Relaxed structures: HfNi on amorphous HfSiO4

The learned potential PET-MAD made the oxide and the electrode by melting and quenching. DFT then relaxed the atoms toward forces of 0.1 eV/Å.

A periodic stack of oxide and electrode (Hf56Ni36O76Si19), relaxed in r2SCAN:
187
Lattice="10.5 0 0 0 10.5 0 0 0 25.4941" pbc="T T T"
O 3.453 8.163 0.026
O 5.474 3.566 0.139
O 7.455 5.21 0.139
Si 6.652 6.645 0.063
Si 3.887 3.91 0.165
Si 3.116 9.745 0.222
Si 7.098 3.624 0.332
O 3.457 5.482 0.29
O 7.555 7.926 0.412
O 6.962 0.123 0.808
O 4.311 0.047 0.926
O 0.121 6.323 0.89
Si 3.883 6.891 0.991
Si 0.207 10.245 1.057
O 5.474 6.719 1.196
O 1.855 9.944 1.304
O 3.287 3.177 1.484
O 7.771 3.061 1.673
O 9.845 9.065 1.687
Si 5.639 0.231 1.817
O 0.093 3.634 1.779
O 0.169 1.039 2.038
Hf 7.906 8.994 2.048
O 3.15 7.163 2.385
O 5.581 1.606 2.624
Hf 0.278 5.335 2.603
Hf 9.305 2.555 2.835
O 5.888 9.441 2.806
Si 3.249 3.65 3.022
O 2.172 4.841 3.186
O 7.664 7.446 3.221
O 8.367 0.323 3.337
Hf 1.762 0.614 3.421
O 4.652 4.006 3.736
O 2.841 2.329 3.884
O 9.461 4.487 3.899
O 3.77 0.073 4.139
Hf 2.987 6.535 4.275
Hf 4.86 1.81 4.441
O 0.279 1.931 4.358
O 0.869 6.638 4.509
O 4.979 6.829 4.566
O 8.068 2.457 4.72
O 1.132 9.888 4.654
Si 7.922 0.807 4.814
Si 7.63 7.198 4.789
Hf 4.996 8.993 4.817
O 6.368 0.43 5.108
O 7.308 5.643 5.176
O 3.1 8.316 5.162
O 9.09 7.688 5.269
O 6.745 8.229 5.716
Hf 5.326 5.083 5.791
O 3.222 5.21 5.838
Si 10.45 7.037 5.779
O 9.19 0.398 5.918
Si 10.495 1.488 5.884
Hf 8.716 4.216 5.872
O 5.346 3.016 5.996
O 1.421 1.049 6.544
Hf 2.21 9.515 6.478
O 9.883 2.743 6.749
O 9.995 5.724 6.66
O 0.531 8.235 6.753
Ni 4.563 10.177 7.675
Hf 6.401 8.163 7.823
Hf 2.86 5.272 7.865
Hf 5.656 2.555 7.954
Hf 9.54 9.587 7.99
Ni 7.352 4.524 8.121
Hf 2.665 1.677 8.18
Ni 4.016 7.657 8.293
Ni 5.237 5.46 8.356
Ni 1.493 7.534 8.39
Hf 8.623 2.337 8.564
Ni 7.095 0.095 8.723
Hf 9.367 5.878 8.902
Ni 0.632 0.452 9.401
Hf 2.973 9.564 9.64
Ni 8.305 8.313 9.661
Ni 4.646 1.074 9.754
Hf 0.716 3.283 9.902
Ni 3.634 3.747 9.877
Ni 1.552 5.725 10.036
Ni 6.506 6.726 9.976
Ni 6.89 1.695 10.613
Hf 3.913 6.457 10.638
Hf 0.334 8.053 10.564
Ni 8.72 3.695 10.709
Hf 6.301 4.266 10.655
Hf 9.023 0.218 10.824
Ni 2.486 1.721 10.754
Hf 5.867 9.252 10.761
Ni 10.389 5.182 11.576
Hf 8.281 6.827 11.923
Ni 3.028 8.427 12.032
Hf 4.746 1.577 12.192
Ni 10.431 2.585 12.231
Hf 1.538 0.038 12.273
Hf 2.256 3.794 12.446
Ni 5.768 7.133 12.437
Ni 4.671 4.525 12.525
Hf 7.731 2.449 12.925
Ni 9.909 8.697 12.949
Hf 1.367 6.807 13.105
Ni 9.746 0.49 13.345
Hf 7.36 10 13.264
Hf 4.542 9.35 13.847
Hf 9.438 4.604 13.897
Ni 6.655 5.078 13.902
Ni 3.108 1.209 14.241
Hf 4.179 6.322 14.31
Ni 5.887 1.279 14.596
Ni 9.953 7.031 14.647
Hf 0.675 1.999 14.726
Hf 7.165 7.416 14.83
Hf 4.365 3.343 14.91
Hf 1.573 9.398 15.095
Ni 8.519 1.258 15.306
Ni 7.071 3.31 15.418
Ni 9.264 9.365 15.366
Hf 1.2 4.776 15.873
Ni 2.094 7.092 15.877
Ni 4.223 0.139 16.112
Ni 8.545 5.628 16.166
Hf 6.86 10.2 16.351
Ni 3.584 5.16 16.642
Hf 9.149 3.239 16.776
Hf 4.378 8.089 16.756
Hf 6.053 5.232 16.872
Ni 5.233 2.223 17.048
Hf 10.207 7.533 17.02
Hf 10.367 0.301 17.225
Ni 7.07 7.777 17.222
Hf 2.602 2.067 17.254
Ni 2.382 9.8 17.474
Si 8.485 5.511 18.309
Hf 4.789 0.16 18.55
O 9.077 3.991 18.775
O 6.933 5.398 18.993
O 9.532 6.675 19.026
O 10.231 1.293 19.061
O 2.194 2.459 19.302
Hf 0.308 3.462 19.736
O 8.05 0.332 20.196
O 6.551 2.516 20.225
O 4.253 3.79 20.333
Si 9.543 0.889 20.491
Hf 6.1 4.451 20.61
Si 10.205 6.641 20.56
Si 3.065 2.813 20.662
O 1.235 7.163 20.68
O 5.477 0.14 20.789
Si 6.816 1.112 20.916
O 10.196 5.067 20.893
O 9.552 2.445 21.1
O 1.814 3.659 21.354
O 9.289 7.685 21.382
O 10.32 10.455 21.495
O 3.401 1.615 21.692
O 5.141 5.861 21.707
O 2.249 9.592 21.967
O 7.464 4.391 22.089
O 6.813 7.901 22.059
Hf 2.178 7.575 22.345
O 7.411 1.453 22.435
Hf 4.067 10.351 22.4
O 4.223 8.135 22.514
Si 5.523 7.108 22.617
Si 8.321 8.023 22.642
Hf 8.721 3.238 22.872
Hf 0.765 10.426 23.245
O 0.53 1.961 23.314
Hf 1.488 3.704 23.332
O 8.393 9.502 23.335
O 1.698 5.843 23.385
O 0.754 8.222 23.626
O 8.71 6.909 23.741
O 10.101 4.426 23.847
O 5.526 10.472 23.761
Hf 7.303 0.397 24.23
O 5.821 6.727 24.159
O 2.73 10.405 24.284
O 3.112 3.35 24.366
Hf 10.473 6.424 24.45
O 7.729 2.624 24.625
O 10.309 0.031 25.043

A periodic stack of oxide and electrode (Hf56Ni36O76Si19), relaxed in r2SCAN:
187
Lattice="10.5 0 0 0 10.5 0 0 0 25.2471" pbc="T T T"
O 9.088 8.634 0.135
O 6.309 1.678 0.164
O 9.301 0.931 0.345
Hf 6.009 3.75 0.252
O 5.424 7.523 0.306
O 4.394 4.999 0.911
O 2.218 9.066 0.877
Si 5.462 0.519 0.958
O 6.46 9.75 1.028
O 9.304 6.436 1.34
O 2.404 6.697 1.374
Hf 2.58 0.748 1.516
O 0.49 4.245 1.452
O 3.034 2.65 1.551
Si 5.895 8.318 1.604
Hf 2.399 4.487 1.703
Si 9.64 1.046 1.939
O 6.78 4.313 2.136
O 0.739 1.006 2.163
Hf 9.187 4.375 2.153
O 4.756 0.772 2.369
O 7.081 7.652 2.402
O 9.019 2.443 2.459
Hf 8.922 8.284 2.512
O 4.607 8.592 2.533
O 8.982 10.225 2.611
Hf 2.456 8.148 2.838
O 0.487 7.996 3.256
O 2.687 10.117 3.383
O 5.165 6.014 3.505
Si 6.046 4.62 3.604
O 2.288 4.656 3.679
O 9.711 4.987 3.93
O 5.045 3.466 4.104
Hf 4.688 10.072 4.141
O 3.233 7.429 4.533
O 8.839 8.036 4.502
O 7.167 4.904 4.715
Si 4.764 6.96 4.749
Si 10.409 8.088 4.845
O 5.798 0.962 4.869
O 2.543 2.306 5.006
O 5.583 8.389 5.043
Si 2.275 3.923 5.103
Si 10.187 5.265 5.43
O 0.47 9.467 5.406
O 0.393 6.726 5.579
Hf 1.627 0.513 5.75
Hf 4.713 2.332 5.733
O 3.609 0.061 5.831
O 0.805 4.121 5.866
O 3.374 4.368 6.206
O 5.217 6.216 6.165
O 9.066 5.202 6.618
Hf 7 5.019 6.714
O 6.241 3.167 6.785
Hf 6.136 8.08 7.142
Hf 3.785 5.558 7.912
Hf 3.905 10.307 7.909
Hf 9.418 0.433 8.198
Ni 1.485 0.555 8.166
Hf 0.974 3.116 8.199
Ni 2.905 7.883 8.268
Ni 6.293 10.147 8.529
Hf 9.406 6.179 8.582
Ni 0.009 8.73 8.592
Hf 6.46 2.342 8.699
Ni 3.69 2.255 8.818
Ni 6.56 6.265 8.986
Ni 1.376 6.23 9.141
Hf 8.001 8.572 9.629
Ni 9.334 2.32 9.809
Ni 2.6 4.187 9.811
Ni 7.889 4.324 9.829
Hf 4.867 8.044 9.893
Ni 7.539 0.535 10.244
Hf 1.906 9.245 10.167
Ni 1.247 1.71 10.257
Hf 5.247 4.486 10.66
Ni 10.174 7.457 10.669
Hf 4.491 0.867 10.77
Hf 0.025 4.419 10.87
Hf 9.8 10.472 11.33
Hf 2.508 6.27 11.471
Hf 7.913 6.317 11.685
Hf 7.646 2.484 11.908
Hf 2.568 2.897 12.136
Ni 5.223 6.739 12.065
Ni 3.763 8.912 12.134
Ni 1.921 0.296 12.219
Ni 10.411 2.194 12.346
Hf 6.813 9.851 12.363
Ni 1.03 8.393 12.454
Ni 5.072 2.599 12.654
Ni 10.383 6.362 12.717
Ni 9.141 4.288 12.966
Ni 8.971 8.429 13.07
Ni 6.702 4.639 13.218
Hf 3.942 0.34 13.81
Hf 4.321 4.978 13.771
Ni 8.357 0.537 14.033
Ni 1.371 1.893 14.191
Hf 0.402 10.075 14.195
Hf 1.222 4.813 14.269
Hf 2.715 7.72 14.319
Hf 5.948 7.798 14.29
Ni 3.447 2.819 14.809
Ni 0.139 7.527 14.822
Hf 6.311 2.47 14.935
Hf 9.447 2.72 14.898
Hf 8.555 5.96 14.85
Ni 6.149 10.289 15.306
Ni 6.327 4.995 15.797
Hf 8.464 9.12 15.822
Ni 2.259 0.133 15.889
Ni 4.429 6.699 16.003
Ni 2.007 6.203 16.291
Si 4.23 1.304 16.363
Ni 10.274 4.808 16.434
Ni 10.394 0.58 16.452
Ni 8.14 1.363 16.651
Hf 1.494 2.609 16.714
Hf 4.077 9.09 16.77
Hf 4.115 4.376 16.869
Hf 0.835 8.59 16.925
Ni 9.257 6.877 17.144
Hf 6.69 7.076 17.154
Hf 7.915 3.83 17.484
Hf 6.232 0.338 17.765
Hf 9.292 0.272 18.607
O 2.054 2.522 18.615
O 4.472 4.221 18.771
O 3.432 8.942 18.88
O 5.113 1.091 19.397
O 7.313 3.321 19.564
O 2.04 6.586 19.614
Si 3.322 7.569 19.741
O 4.72 6.783 19.865
Hf 5.262 3.037 20.026
O 9.951 1.863 20.069
Hf 1.438 2.23 20.367
Hf 4.013 10.333 20.492
O 8.058 0.208 20.626
O 1.962 0.299 20.936
Si 1.389 5.807 20.898
O 5.773 9.382 20.863
O 1.559 4.212 20.958
O 6.956 6.03 21.015
Hf 8.207 2.297 21.088
O 3.561 2.466 21.085
O 10.403 6.306 21.139
Si 5.398 6.185 21.223
O 3.107 8.331 21.226
O 4.811 4.676 21.471
Si 7.227 9.587 21.518
O 6.265 2.054 21.744
O 8.187 8.326 21.837
Hf 8.634 6.366 21.979
O 2.43 6.092 22.189
O 8.657 4.079 22.299
O 3.994 0.178 22.521
Hf 3.287 3.842 22.546
O 4.882 7.114 22.473
O 1.622 2.246 22.66
Si 3.283 7.457 22.691
Hf 1.891 0.076 22.996
O 0.006 10.087 23.129
O 7 10.199 23.089
O 8.571 1.777 23.161
Hf 5.454 1.166 23.395
O 2.463 8.597 23.611
Si 8.849 3.289 23.744
O 4.693 2.98 23.794
O 8.858 6.389 23.913
Hf 8.872 10.291 24.132
Si 1.305 2.71 24.225
O 5.856 5.318 24.225
O 10.343 3.311 24.301
O 2.306 3.961 24.405
O 3.365 6.688 24.365
O 1.682 1.226 24.819
O 0.69 7.154 24.761
O 7.96 3.799 24.99
Si 4.783 6.155 25.065
Si 9.616 7.096 25.126
O 4.246 0.33 25.151
Si 2.154 7.681 25.216

A periodic stack of oxide and electrode (Hf56Ni36O76Si19), relaxed in r2SCAN:
187
Lattice="10.5 0 0 0 10.5 0 0 0 26.1533" pbc="T T T"
Hf 1.903 8.885 0.139
O 3.999 9.626 0.232
O 2.057 2.917 0.399
Si 8.967 8.681 0.386
Hf 7.724 3.994 0.669
O 5.814 7.495 0.698
O 1.52 0.127 0.843
O 8.684 10.251 0.762
Hf 0.352 4.214 1.055
O 4.453 1.552 1.152
O 2.971 7.441 1.454
O 8.634 7.738 1.65
O 7.305 1.934 1.772
Si 7.753 0.344 1.941
Hf 2.342 1.552 1.863
O 8.966 4.867 2.014
Hf 4.901 8.681 1.954
O 5.974 4.355 2.154
O 0.751 6.045 2.236
O 6.424 9.986 2.277
O 0.586 2.672 2.478
Si 2.014 6.968 2.693
Hf 5.471 2.46 2.761
O 3.501 10.036 2.78
Hf 9.322 6.613 3.118
O 1.37 8.441 3.056
O 3.488 2.692 3.237
O 8.78 0.29 3.298
O 4.91 7.455 3.588
O 1.465 0.541 3.713
Si 2.262 9.63 3.734
Hf 5.85 5.637 3.874
O 2.605 6.28 4.058
Hf 10.454 1.854 4.211
O 7.585 6.387 4.183
O 9.532 8.302 4.264
O 5.301 1.347 4.44
O 8.798 2.796 4.632
O 6.3 3.687 4.568
Si 8.91 9.72 4.58
O 10.194 5.496 4.81
O 1.386 2.821 5.211
O 2.761 9.166 5.172
O 7.408 9.429 5.168
Hf 3.423 2.331 5.3
Si 7.521 3.196 5.512
O 3.671 4.255 5.493
O 9.829 0.165 5.591
Hf 1.745 4.95 5.608
Hf 3.747 7.525 5.676
O 5.524 6.279 5.853
Hf 5.929 0.215 6.013
Si 9.422 5.308 6.243
O 8.014 4.485 6.395
Hf 7.111 7.6 6.386
O 5.259 8.823 6.37
O 7.109 1.954 6.493
O 4.087 0.954 6.639
O 2.106 6.662 6.59
O 9.019 6.765 6.859
O 0.133 4.527 6.99
Ni 3.412 3.998 7.623
Ni 5.043 6.217 7.827
Hf 9.967 10.374 7.78
Ni 7.657 9.413 8.386
Hf 0.934 3.353 8.517
Hf 3.782 1.213 8.633
Hf 7.277 1.411 8.581
Hf 2.523 6.711 8.618
Hf 5.121 8.784 8.56
Ni 2.558 9.295 8.595
Hf 9.288 7.37 8.929
Ni 1.294 0.714 9.099
Hf 6.551 4.772 9.176
Ni 6.897 7.216 9.309
Ni 9.642 1.93 9.69
Ni 9.114 4.511 9.771
Ni 5.482 2.664 9.878
Hf 3.433 4.114 10.12
Ni 0.656 6.082 10.185
Ni 4.765 6.494 10.324
Hf 0.882 8.816 10.497
Ni 6.127 0.09 10.65
Hf 8.815 10.207 10.699
Hf 3.635 9.468 11.057
Hf 7.71 2.825 11.271
Ni 7.701 5.725 11.331
Hf 1.596 1.333 11.412
Hf 0.369 4.054 11.54
Hf 6.413 8.064 11.799
Hf 2.614 6.495 12.033
Hf 4.687 1.725 12.124
Ni 9.741 1.835 12.422
Hf 5.448 4.948 12.39
Hf 9.63 6.95 12.423
Ni 2.787 3.861 12.587
Ni 5.194 9.879 13.188
Hf 10.484 9.921 13.313
Hf 7.657 0.487 13.599
Ni 6.393 2.831 13.601
Ni 7.199 6.508 13.737
Ni 0.776 5.122 13.824
Hf 8.775 3.986 14.041
Hf 2.864 10.17 13.96
Hf 1.396 2.539 14.373
Ni 3.187 5.275 14.449
Ni 4.002 2.921 14.504
Hf 4.62 7.463 14.475
Ni 8.871 8.488 14.505
Hf 1.317 7.502 14.892
Ni 6.641 8.929 14.857
Ni 9.642 1.626 14.969
Ni 9.372 6.181 14.992
Hf 5.847 4.611 15.416
Hf 5.394 0.97 15.546
Ni 7.504 2.465 15.738
Ni 7.111 6.756 16.106
Ni 2.873 1.047 16.192
Ni 8.315 10.405 16.212
Hf 0.459 10.321 16.304
Ni 2.922 6.215 16.542
Hf 0.511 4.885 16.707
Ni 0.925 2.342 16.816
Ni 8.479 4.742 16.911
Hf 9.209 7.703 16.946
Hf 3.355 9.056 16.852
Hf 3.402 3.524 17.067
Ni 4.974 6.973 17.144
Ni 5.852 2.982 17.427
Ni 1.19 7.747 17.354
Hf 6.448 9.128 17.467
Hf 8.983 2.152 17.598
Ni 4.645 0.729 17.84
Hf 6.546 5.34 18.319
O 0.645 4.502 18.878
O 3.076 3.628 19.243
Si 9.398 4.964 19.283
O 6.873 9.369 19.514
O 8.938 3.309 19.622
Hf 4.708 2.517 19.842
O 7.871 5.846 19.852
Si 1.808 4.339 20.032
O 6.372 3.498 20.3
O 7.813 1.236 20.405
Si 6.711 0.057 20.64
O 5.23 0.688 20.556
O 2.367 5.735 20.618
Si 7.807 2.833 20.702
Hf 7.512 7.712 20.668
O 10.042 5.289 20.822
O 1.45 3.296 21.222
O 5.925 7.048 21.577
O 2.486 8.202 21.643
O 9.091 7.499 21.812
O 7.241 9.6 21.876
Si 2.355 6.631 21.972
O 3.925 2.909 22.125
O 8.14 3.234 22.215
Si 9.875 6.129 22.199
O 2.151 0.977 22.278
Si 2.302 2.571 22.4
O 0.915 6.341 22.73
O 3.718 6.192 22.83
Hf 2.915 9.725 22.808
O 6.111 4.822 22.926
Si 5.341 6.315 22.888
O 6.296 1.347 23.098
O 8.87 5.388 23.318
O 4.782 9.463 23.284
Si 7.677 4.284 23.367
Hf 5.127 2.831 23.817
O 1.859 3.176 23.834
Hf 6.506 10.072 23.776
O 5.894 7.08 24.216
O 2.082 9.106 24.391
O 4.056 1.347 24.719
O 7.107 3.459 24.677
O 4.008 4.058 25.009
Si 2.417 3.865 25.22
O 7.841 8.341 25.327
Si 6.742 7.101 25.614
O 6.221 0.263 25.661
O 1.449 5.073 25.718
O 7.479 5.724 25.913
Si 4.675 0.559 25.994
O 10.479 8.415 26.111
O 9.458 3.406 26.15
